Relaxed surfaces of EuSc4O6 (Cmcm)

Miller indices refer to the conventional cell with roughly a = 3.1 Å, b = 10.5 Å, c = 15.9 Å. A slab's termination, or an adsorbate's site, needn't be the most stable one. Unless it was free, the lattice is the bulk crystal's, which may come from another functional.

A (001) slab (4 Eu, 24 O and 16 Sc atoms), relaxed in r2SCAN:
44
Lattice="3.1568 0 0 0 10.4326 0 0 0 31.4153" pbc="T T F"
Eu 0 1.488 7.492
O 1.578 3.051 7.827
O 1.578 0.265 9.044
O 0 5.44 9.323
Sc 1.578 4.186 9.351
Sc 0 9.491 9.857
O 1.578 8.017 10.418
O 0 2.877 10.477
Sc 1.578 1.363 10.938
Sc 0 6.623 10.916
O 0 0.113 11.791
O 1.578 5.289 11.763
Sc 0 3.842 12.378
Sc 1.578 9.088 12.371
O 1.578 2.435 13.021
O 0 7.588 13.014
Sc 0 1.075 13.804
Sc 1.578 6.323 13.843
O 0 4.913 14.15
O 1.578 10.118 14.224
O 0 1.844 15.711
Eu 1.578 3.674 15.693
O 1.578 7.061 15.704
Eu 0 8.891 15.722
O 0 4.902 17.191
O 1.578 10.13 17.266
Sc 0 1.107 17.573
Sc 1.578 6.291 17.611
O 1.578 2.373 18.402
O 0 7.652 18.395
Sc 0 3.872 19.044
Sc 1.578 9.058 19.038
O 1.578 5.329 19.624
O 0 0.072 19.653
Sc 1.578 1.406 20.5
Sc 0 6.579 20.477
O 1.578 8.093 20.939
O 0 2.8 20.997
Sc 1.578 4.275 21.558
O 1.578 0.223 22.094
Sc 0 9.402 22.065
O 0 5.481 22.372
O 0 8.267 23.588
Eu 1.578 6.703 23.923

A (001) slab (4 Eu, 24 O and 16 Sc atoms), relaxed in r2SCAN with the first 16 atoms held:
44
Lattice="3.1568 0 0 0 10.4326 0 0 0 29.8954" pbc="T T F"
Sc 0 3.777 12.398
Sc 1.578 8.994 12.398
O 1.578 2.376 13.089
O 0 7.592 13.089
Sc 0 1.025 13.825
Sc 1.578 6.241 13.825
O 0 4.846 14.188
O 1.578 10.063 14.188
O 0 1.777 15.708
Eu 1.578 3.595 15.708
O 1.578 6.994 15.708
Eu 0 8.812 15.708
O 0 4.846 17.227
O 1.578 10.063 17.227
Sc 0 1.025 17.59
Sc 1.578 6.241 17.59
Eu 0 1.583 7.55
Eu 1.578 6.799 7.55
O 1.578 3.174 7.869
O 0 8.391 7.869
O 1.578 0.321 9.19
O 0 5.537 9.19
Sc 1.578 4.122 9.529
Sc 0 9.338 9.529
O 0 2.837 10.432
O 1.578 8.053 10.432
Sc 1.578 1.381 11.001
Sc 0 6.597 11.001
O 1.578 5.197 11.709
O 0 10.413 11.709
O 1.578 2.338 18.374
O 0 7.555 18.374
Sc 0 3.761 18.998
Sc 1.578 8.977 18.998
O 0 0.021 19.695
O 1.578 5.237 19.695
Sc 1.578 1.423 20.48
Sc 0 6.639 20.48
O 0 2.847 21.002
O 1.578 8.063 21.002
Sc 1.578 4.298 21.638
Sc 0 9.515 21.638
O 1.578 0.194 22.151
O 0 5.411 22.151

A (013) slab (12 Eu, 72 O and 48 Sc atoms, net moment 2.6 μB), relaxed in r2SCAN:
132
Lattice="3.1568 0 0 0 35.1302 0 0 0 29.5261" pbc="T T F"
Sc 1.578 0.612 7.744
Sc 0 3.551 7.769
O 1.578 19.08 8.421
Eu 0 32.701 8.616
O 0 1.806 8.656
O 1.578 15.571 8.666
O 0 12.767 8.921
Sc 0 20.284 8.855
O 1.578 21.906 8.852
O 1.578 27.861 8.869
O 1.578 4.367 9.028
O 1.578 9.954 9.04
Sc 0 23.366 8.996
Sc 0 26.398 9.047
O 1.578 30.795 8.959
O 0 7.131 9.088
Eu 0 17.157 9.083
Sc 0 29.362 9.123
O 1.578 24.851 9.168
O 1.578 34.44 9.233
Sc 1.578 13.869 9.474
Sc 0 10.94 9.71
Sc 1.578 8.07 9.822
Sc 0 5.383 10.193
Eu 1.578 2.236 10.613
O 0 20.026 10.826
O 0 23.389 11.018
O 0 14.568 11.13
O 1.578 6.43 11.221
O 1.578 11.843 11.204
O 1.578 17.411 11.17
Sc 1.578 27.895 11.185
Sc 1.578 31.053 11.164
O 0 32.623 11.247
Sc 1.578 34.167 11.239
O 0 9.183 11.296
O 0 26.295 11.296
O 0 29.517 11.311
Sc 1.578 24.808 11.374
O 0 0.473 11.526
O 0 3.786 11.585
Eu 1.578 21.562 11.782
Sc 1.578 15.654 12.169
Sc 0 18.476 12.17
Sc 0 12.807 12.361
Sc 1.578 9.952 12.526
Eu 0 6.85 13.071
O 1.578 28.069 13.304
O 0 16.496 13.448
O 1.578 19.374 13.372
O 1.578 24.628 13.399
Sc 0 3.662 13.549
O 0 11.085 13.474
O 1.578 13.863 13.512
O 1.578 31.006 13.456
Sc 0 32.555 13.507
Sc 0 0.556 13.566
Sc 0 29.464 13.581
O 1.578 34.144 13.574
O 1.578 2.108 13.742
O 0 22.018 13.713
O 1.578 5.038 13.931
O 1.578 8.496 13.917
Eu 0 26.307 14.106
Sc 1.578 23.071 14.649
Sc 0 20.158 14.743
Sc 1.578 17.571 14.783
Sc 0 14.659 14.877
Eu 1.578 11.422 15.42
O 0 29.233 15.609
O 0 32.691 15.595
O 0 0.491 15.784
O 1.578 15.712 15.814
Sc 1.578 8.265 15.945
Sc 1.578 2.043 15.961
O 0 3.585 15.952
Sc 1.578 5.174 16.019
O 0 23.866 16.014
Sc 1.578 34.067 15.977
O 0 6.723 16.07
O 0 13.101 16.127
O 1.578 21.234 16.078
O 1.578 26.644 16.052
O 0 9.66 16.222
O 0 18.356 16.154
Eu 1.578 30.88 16.455
Sc 0 27.777 17
Sc 1.578 24.922 17.165
Sc 1.578 19.254 17.356
Sc 0 22.076 17.357
Eu 0 16.168 17.745
O 1.578 33.944 17.941
O 1.578 2.126 18
O 1.578 8.213 18.215
O 1.578 11.434 18.23
Sc 0 12.921 18.152
O 1.578 28.546 18.23
Sc 0 3.562 18.287
O 1.578 5.106 18.279
Sc 0 9.834 18.341
O 0 25.887 18.322
O 0 31.3 18.305
Sc 0 6.677 18.362
O 0 20.318 18.356
O 1.578 23.162 18.396
O 1.578 14.34 18.508
O 1.578 17.704 18.7
Eu 0 0.363 18.913
Sc 1.578 32.347 19.333
Sc 0 29.66 19.704
Sc 1.578 26.789 19.817
Sc 0 23.861 20.052
O 0 3.289 20.293
Sc 1.578 8.367 20.403
O 0 12.878 20.358
Eu 1.578 20.573 20.443
O 1.578 30.598 20.438
Sc 1.578 11.332 20.479
Sc 1.578 14.363 20.53
O 0 27.775 20.486
O 0 33.362 20.498
O 0 6.935 20.567
O 1.578 24.963 20.605
O 0 9.869 20.657
O 0 15.824 20.674
Sc 1.578 17.446 20.671
O 1.578 0.793 20.87
Eu 1.578 5.029 20.91
O 0 22.159 20.86
O 0 18.649 21.105
Sc 0 1.988 21.782
Sc 1.578 34.178 21.757

A (023) slab (12 Eu, 72 O and 48 Sc atoms, net moment 0.9 μB), relaxed in r2SCAN:
132
Lattice="3.1568 0 0 0 44.6972 0 0 0 26.6322" pbc="T T F"
Eu 0 16.871 7.718
Eu 1.578 39.301 7.759
O 0 44.474 7.911
Sc 1.578 8.744 8.219
O 1.578 15.28 8.195
Sc 0 31.101 8.218
O 0 37.687 8.236
Sc 1.578 20.08 8.376
Sc 0 42.481 8.395
O 0 10.197 8.621
O 1.578 32.552 8.626
O 1.578 2.488 8.766
O 0 24.822 8.764
Sc 1.578 0.451 8.902
Sc 0 22.816 9.009
O 1.578 18.17 9.118
Sc 1.578 11.537 9.23
Sc 0 33.896 9.234
O 0 40.53 9.187
O 0 5.179 9.606
O 0 20.795 9.634
O 1.578 27.519 9.601
Sc 0 3.181 9.734
Sc 1.578 25.527 9.734
O 1.578 43.138 9.696
O 0 12.978 9.774
O 1.578 35.34 9.779
O 1.578 7.836 9.949
Sc 1.578 14.506 9.919
O 0 30.18 9.943
Sc 0 36.868 9.93
O 0 1.059 10.644
Sc 1.578 5.906 10.592
Sc 0 28.25 10.59
O 1.578 23.392 10.675
O 0 15.878 10.768
O 1.578 38.218 10.82
Sc 1.578 17.429 10.949
Sc 0 39.77 10.981
O 1.578 11.006 11.139
O 0 33.362 11.14
Eu 0 9.05 11.343
Eu 1.578 31.404 11.33
O 1.578 3.639 11.432
O 0 25.982 11.432
Eu 1.578 20.636 11.55
Eu 0 42.959 11.577
O 0 18.634 11.769
O 1.578 40.959 11.819
Sc 0 12.269 11.933
Sc 1.578 34.623 11.94
Sc 1.578 1.41 12.078
Sc 0 23.758 12.093
O 0 6.269 12.234
O 1.578 28.61 12.229
O 1.578 13.755 12.253
O 0 36.098 12.285
Sc 0 15.164 12.829
Sc 0 4.153 12.916
O 0 21.898 12.888
Sc 1.578 26.503 12.922
Sc 1.578 37.5 12.872
O 1.578 44.255 12.889
O 1.578 8.824 13.282
O 1.578 16.662 13.28
O 0 31.159 13.252
O 0 2.133 13.35
O 1.578 24.496 13.38
O 0 38.993 13.352
Sc 1.578 6.804 13.716
O 0 11.4 13.743
Sc 0 29.152 13.71
O 1.578 33.757 13.745
Sc 0 18.155 13.761
Sc 1.578 40.491 13.804
O 1.578 19.557 14.348
O 1.578 4.688 14.399
O 0 27.044 14.403
O 0 41.899 14.38
Sc 1.578 31.897 14.54
Sc 0 9.548 14.554
Sc 0 21.032 14.692
Sc 1.578 43.386 14.699
O 0 14.696 14.814
O 1.578 37.021 14.864
Eu 1.578 12.696 15.056
Eu 0 35.018 15.083
O 0 7.319 15.2
O 1.578 29.673 15.2
Eu 1.578 1.908 15.289
Eu 0 24.251 15.303
O 1.578 22.293 15.493
O 0 44.649 15.494
Sc 1.578 15.885 15.651
Sc 0 38.226 15.684
O 0 17.437 15.812
O 1.578 39.777 15.864
Sc 0 5.052 16.04
O 1.578 9.899 15.988
Sc 1.578 27.405 16.042
O 0 32.263 15.958
O 0 3.122 16.683
Sc 1.578 18.787 16.702
O 1.578 25.475 16.689
Sc 0 41.149 16.713
Sc 1.578 7.776 16.898
O 0 12.517 16.937
O 0 20.315 16.853
Sc 0 30.128 16.898
O 1.578 42.676 16.859
O 1.578 5.779 17.026
O 0 28.136 17.031
O 1.578 34.859 16.998
O 1.578 15.124 17.445
Sc 1.578 21.759 17.398
Sc 0 44.117 17.402
O 0 37.485 17.514
Sc 1.578 32.839 17.623
Sc 0 10.507 17.73
O 0 8.47 17.867
O 1.578 30.833 17.868
O 1.578 0.761 18.012
O 0 23.103 18.006
Sc 1.578 13.173 18.237
Sc 0 35.574 18.256
Sc 0 2.213 18.414
O 1.578 17.968 18.396
Sc 1.578 24.554 18.415
O 0 40.375 18.437
O 1.578 11.181 18.721
Eu 0 16.354 18.873
Eu 1.578 38.784 18.914

A (010) slab (4 Eu, 24 O and 16 Sc atoms, net moment 5.4 μB), relaxed in r2SCAN:
44
Lattice="3.1568 0 0 0 15.9553 0 0 0 25.4276" pbc="T T F"
O 0 9.049 8.004
O 0 14.884 8.004
Eu 1.578 3.989 8.493
O 1.578 11.966 8.541
Sc 0 0.778 8.692
Sc 0 7.2 8.692
Sc 1.578 10.083 8.784
Sc 1.578 13.85 8.784
O 0 2.569 9.88
O 0 5.408 9.88
O 1.578 0.172 10.228
O 1.578 7.805 10.228
O 0 10.334 10.409
O 0 13.599 10.409
Sc 1.578 2.21 11.228
Sc 1.578 5.768 11.228
Sc 0 8.663 11.445
Eu 1.578 11.966 11.39
Sc 0 15.27 11.445
O 1.578 3.989 12.157
O 0 1.272 12.522
O 0 6.705 12.522
O 1.578 9.25 12.906
O 1.578 14.683 12.906
O 0 11.966 13.271
Sc 1.578 0.685 13.983
Eu 0 3.989 14.038
Sc 1.578 7.293 13.983
Sc 0 10.188 14.199
Sc 0 13.745 14.199
O 1.578 2.356 15.019
O 1.578 5.622 15.019
O 0 8.15 15.2
O 0 15.783 15.2
O 1.578 10.547 15.548
O 1.578 13.386 15.548
Sc 0 2.105 16.644
Sc 0 5.872 16.644
Sc 1.578 8.755 16.736
Sc 1.578 15.178 16.736
O 0 3.989 16.887
Eu 0 11.966 16.935
O 1.578 1.071 17.423
O 1.578 6.906 17.423
